Relaxed structures from a DFT study of CH3C(C)NH2 adsorbed on Rh(111)

They can include metastable forms and reference structures, such as a clean host or a free molecule. Learned potentials proposed many of the starting structures, and made any amorphous part.

A slab (C3H5NRh64), relaxed in rev-vdW-DF2 with the first 32 atoms held:
73
Lattice="10.7803 0 0 -5.3901 9.336 0 0 0 25" pbc="T T F"
Rh 0 1.556 6
Rh 2.695 1.556 6
Rh 5.39 1.556 6
Rh 8.085 1.556 6
Rh -1.347 3.89 6
Rh 1.347 3.89 6
Rh 4.043 3.89 6
Rh 6.738 3.89 6
Rh -2.695 6.224 6
Rh 0 6.224 6
Rh 2.695 6.224 6
Rh 5.39 6.224 6
Rh -4.043 8.558 6
Rh -1.348 8.558 6
Rh 1.348 8.558 6
Rh 4.043 8.558 6
Rh 1.347 0.778 8.2
Rh 4.043 0.778 8.2
Rh 6.738 0.778 8.2
Rh 9.433 0.778 8.2
Rh 0 3.112 8.2
Rh 2.695 3.112 8.2
Rh 5.39 3.112 8.2
Rh 8.085 3.112 8.2
Rh -1.347 5.446 8.2
Rh 1.347 5.446 8.2
Rh 4.043 5.446 8.2
Rh 6.738 5.446 8.2
Rh -2.695 7.78 8.2
Rh 0 7.78 8.2
Rh 2.695 7.78 8.2
Rh 5.39 7.78 8.2
Rh 8.075 4.676 10.35
Rh 6.72 7.001 10.345
Rh 5.385 0.005 10.369
Rh 8.071 0.004 10.363
Rh 10.768 0.003 10.366
Rh -1.351 2.343 10.373
Rh 1.343 2.337 10.361
Rh 4.045 2.339 10.367
Rh 6.742 2.355 10.386
Rh -0.001 4.669 10.364
Rh 2.693 4.672 10.37
Rh 5.397 4.672 10.374
Rh -1.35 6.993 10.378
Rh 1.316 6.989 10.41
Rh 4.032 7 10.362
Rh -2.699 9.335 10.363
Rh 0.006 1.541 12.533
Rh 8.086 1.529 12.529
Rh 2.697 1.561 12.528
Rh 5.394 1.574 12.541
Rh 1.389 3.873 12.525
Rh 4.061 3.893 12.544
Rh 2.693 6.226 12.539
Rh 5.342 6.259 12.525
Rh -4.06 8.576 12.538
Rh -1.358 8.589 12.534
Rh 1.334 8.565 12.533
Rh 4.027 8.567 12.531
Rh -1.285 3.856 12.566
Rh -2.733 6.325 12.557
Rh 6.727 3.898 12.685
Rh 0.007 6.213 12.656
C -2.648 4.793 13.766
C -1.503 4.555 14.59
N -0.583 5.705 14.689
H -1.043 6.542 15.073
H 0.244 5.476 15.251
H 8.666 2.725 15.52
C -1.424 3.557 15.71
H -0.407 3.144 15.801
H -1.697 4.032 16.67

A slab (C3H5NRh64), relaxed in rev-vdW-DF2 with the first 32 atoms held:
73
Lattice="10.7803 0 0 -5.3901 9.336 0 0 0 25" pbc="T T F"
Rh 0 1.556 6
Rh 2.695 1.556 6
Rh 5.39 1.556 6
Rh 8.085 1.556 6
Rh -1.347 3.89 6
Rh 1.347 3.89 6
Rh 4.043 3.89 6
Rh 6.738 3.89 6
Rh -2.695 6.224 6
Rh 0 6.224 6
Rh 2.695 6.224 6
Rh 5.39 6.224 6
Rh -4.043 8.558 6
Rh -1.348 8.558 6
Rh 1.348 8.558 6
Rh 4.043 8.558 6
Rh 1.347 0.778 8.2
Rh 4.043 0.778 8.2
Rh 6.738 0.778 8.2
Rh 9.433 0.778 8.2
Rh 0 3.112 8.2
Rh 2.695 3.112 8.2
Rh 5.39 3.112 8.2
Rh 8.085 3.112 8.2
Rh -1.347 5.446 8.2
Rh 1.347 5.446 8.2
Rh 4.043 5.446 8.2
Rh 6.738 5.446 8.2
Rh -2.695 7.78 8.2
Rh 0 7.78 8.2
Rh 2.695 7.78 8.2
Rh 5.39 7.78 8.2
Rh 2.68 0.002 10.371
Rh 5.385 0.003 10.373
Rh 8.09 0.005 10.369
Rh 1.34 2.329 10.378
Rh 4.034 2.335 10.362
Rh 6.737 2.334 10.36
Rh 9.432 2.329 10.373
Rh -0.004 4.67 10.367
Rh 2.687 4.674 10.368
Rh 5.385 4.675 10.364
Rh 8.081 4.672 10.372
Rh -1.355 7.007 10.365
Rh 1.345 7.007 10.367
Rh 4.048 7.005 10.368
Rh 6.728 7.007 10.364
Rh 5.385 9.335 10.352
Rh 2.717 1.579 12.528
Rh 5.38 1.562 12.534
Rh 8.043 1.585 12.529
Rh -1.354 3.904 12.537
Rh 1.341 3.905 12.537
Rh 4.036 3.895 12.53
Rh 6.73 3.896 12.532
Rh -2.704 6.233 12.54
Rh -0.007 6.231 12.533
Rh 2.688 6.235 12.539
Rh 5.384 6.192 12.53
Rh -1.351 8.563 12.541
Rh 1.341 8.562 12.541
Rh -0.011 1.604 12.593
Rh -4.009 8.539 12.626
Rh 3.995 8.543 12.614
C 5.383 9.32 13.799
C -0.08 0.539 15.102
H 8.676 0.335 15.207
H 2.01 1.004 15.21
N 9.517 0.587 15.735
C 1.133 0.968 15.869
H 0.982 1.962 16.319
H 9.406 1.135 16.583
H 1.33 0.246 16.679

A slab (C3H5NRh64), relaxed in rev-vdW-DF2 with the first 32 atoms held:
73
Lattice="10.7803 0 0 -5.3901 9.336 0 0 0 25" pbc="T T F"
Rh 0 1.556 6
Rh 2.695 1.556 6
Rh 5.39 1.556 6
Rh 8.085 1.556 6
Rh -1.347 3.89 6
Rh 1.347 3.89 6
Rh 4.043 3.89 6
Rh 6.738 3.89 6
Rh -2.695 6.224 6
Rh 0 6.224 6
Rh 2.695 6.224 6
Rh 5.39 6.224 6
Rh -4.043 8.558 6
Rh -1.348 8.558 6
Rh 1.348 8.558 6
Rh 4.043 8.558 6
Rh 1.347 0.778 8.2
Rh 4.043 0.778 8.2
Rh 6.738 0.778 8.2
Rh 9.433 0.778 8.2
Rh 0 3.112 8.2
Rh 2.695 3.112 8.2
Rh 5.39 3.112 8.2
Rh 8.085 3.112 8.2
Rh -1.347 5.446 8.2
Rh 1.347 5.446 8.2
Rh 4.043 5.446 8.2
Rh 6.738 5.446 8.2
Rh -2.695 7.78 8.2
Rh 0 7.78 8.2
Rh 2.695 7.78 8.2
Rh 5.39 7.78 8.2
Rh -2.693 4.682 10.345
Rh 2.687 0.004 10.369
Rh 5.382 0.015 10.379
Rh 1.347 2.338 10.364
Rh 4.045 2.334 10.373
Rh 6.73 2.333 10.362
Rh 9.426 2.339 10.364
Rh -0.004 4.679 10.362
Rh 2.694 4.671 10.372
Rh 5.394 4.661 10.354
Rh -1.36 7.013 10.365
Rh 1.344 7.01 10.362
Rh 4.048 6.99 10.387
Rh 6.711 6.989 10.403
Rh 2.689 9.334 10.369
Rh 5.383 9.332 10.365
Rh 2.646 1.546 12.537
Rh 8.123 1.527 12.534
Rh -0.006 1.557 12.527
Rh -1.355 3.899 12.531
Rh 1.313 3.898 12.529
Rh -2.693 6.223 12.527
Rh -0.019 6.242 12.529
Rh 2.641 6.252 12.523
Rh -4.052 8.557 12.533
Rh -1.357 8.585 12.535
Rh 1.32 8.589 12.54
Rh 4.03 8.559 12.536
Rh 3.952 3.939 12.591
Rh 6.811 3.862 12.568
Rh 5.382 1.567 12.705
Rh 5.372 6.216 12.655
C 5.446 3.221 13.812
C 4.661 4.106 14.611
N 5.199 5.478 14.694
H 6.153 5.502 15.077
H 4.587 6.087 15.248
H 3.361 2.685 15.551
C 3.746 3.697 15.73
H 2.888 4.382 15.81
H 4.289 3.703 16.693

A slab (C3H5NRh64), relaxed in rev-vdW-DF2 with the first 32 atoms held:
73
Lattice="10.7803 0 0 -5.3901 9.336 0 0 0 25" pbc="T T F"
Rh 0 1.556 6
Rh 2.695 1.556 6
Rh 5.39 1.556 6
Rh 8.085 1.556 6
Rh -1.347 3.89 6
Rh 1.347 3.89 6
Rh 4.043 3.89 6
Rh 6.738 3.89 6
Rh -2.695 6.224 6
Rh 0 6.224 6
Rh 2.695 6.224 6
Rh 5.39 6.224 6
Rh -4.043 8.558 6
Rh -1.348 8.558 6
Rh 1.348 8.558 6
Rh 4.043 8.558 6
Rh 1.347 0.778 8.2
Rh 4.043 0.778 8.2
Rh 6.738 0.778 8.2
Rh 9.433 0.778 8.2
Rh 0 3.112 8.2
Rh 2.695 3.112 8.2
Rh 5.39 3.112 8.2
Rh 8.085 3.112 8.2
Rh -1.347 5.446 8.2
Rh 1.347 5.446 8.2
Rh 4.043 5.446 8.2
Rh 6.738 5.446 8.2
Rh -2.695 7.78 8.2
Rh 0 7.78 8.2
Rh 2.695 7.78 8.2
Rh 5.39 7.78 8.2
Rh 2.69 0.003 10.365
Rh 5.389 0.003 10.367
Rh 8.089 0.009 10.375
Rh 10.773 0.008 10.37
Rh 1.337 2.336 10.371
Rh 4.039 2.336 10.372
Rh 6.739 2.342 10.364
Rh 9.424 2.34 10.352
Rh -0.009 4.66 10.379
Rh 2.687 4.669 10.363
Rh 5.391 4.668 10.363
Rh 8.08 4.663 10.366
Rh -1.351 7.002 10.367
Rh 1.34 7.006 10.368
Rh 4.038 7.008 10.361
Rh 6.734 7.005 10.372
Rh 2.699 1.558 12.538
Rh 5.388 1.556 12.539
Rh 1.373 3.907 12.528
Rh 4.033 3.894 12.532
Rh 6.694 3.916 12.529
Rh -2.695 6.225 12.539
Rh -0.007 6.232 12.539
Rh 2.689 6.228 12.531
Rh 5.382 6.231 12.532
Rh 4.042 8.527 12.529
Rh -4.042 8.555 12.538
Rh -1.352 8.561 12.533
Rh 1.341 8.562 12.542
Rh 0.038 1.533 12.593
Rh 8.038 1.541 12.614
Rh -1.357 3.934 12.628
C 9.416 2.337 13.8
C -0.926 2.005 15.106
H 8.679 0.344 15.211
H 0.507 3.595 15.216
N 9.311 0.953 15.74
C 0.038 2.854 15.876
H 0.824 2.235 16.337
H 9.729 0.591 16.591
H -0.5 3.386 16.678
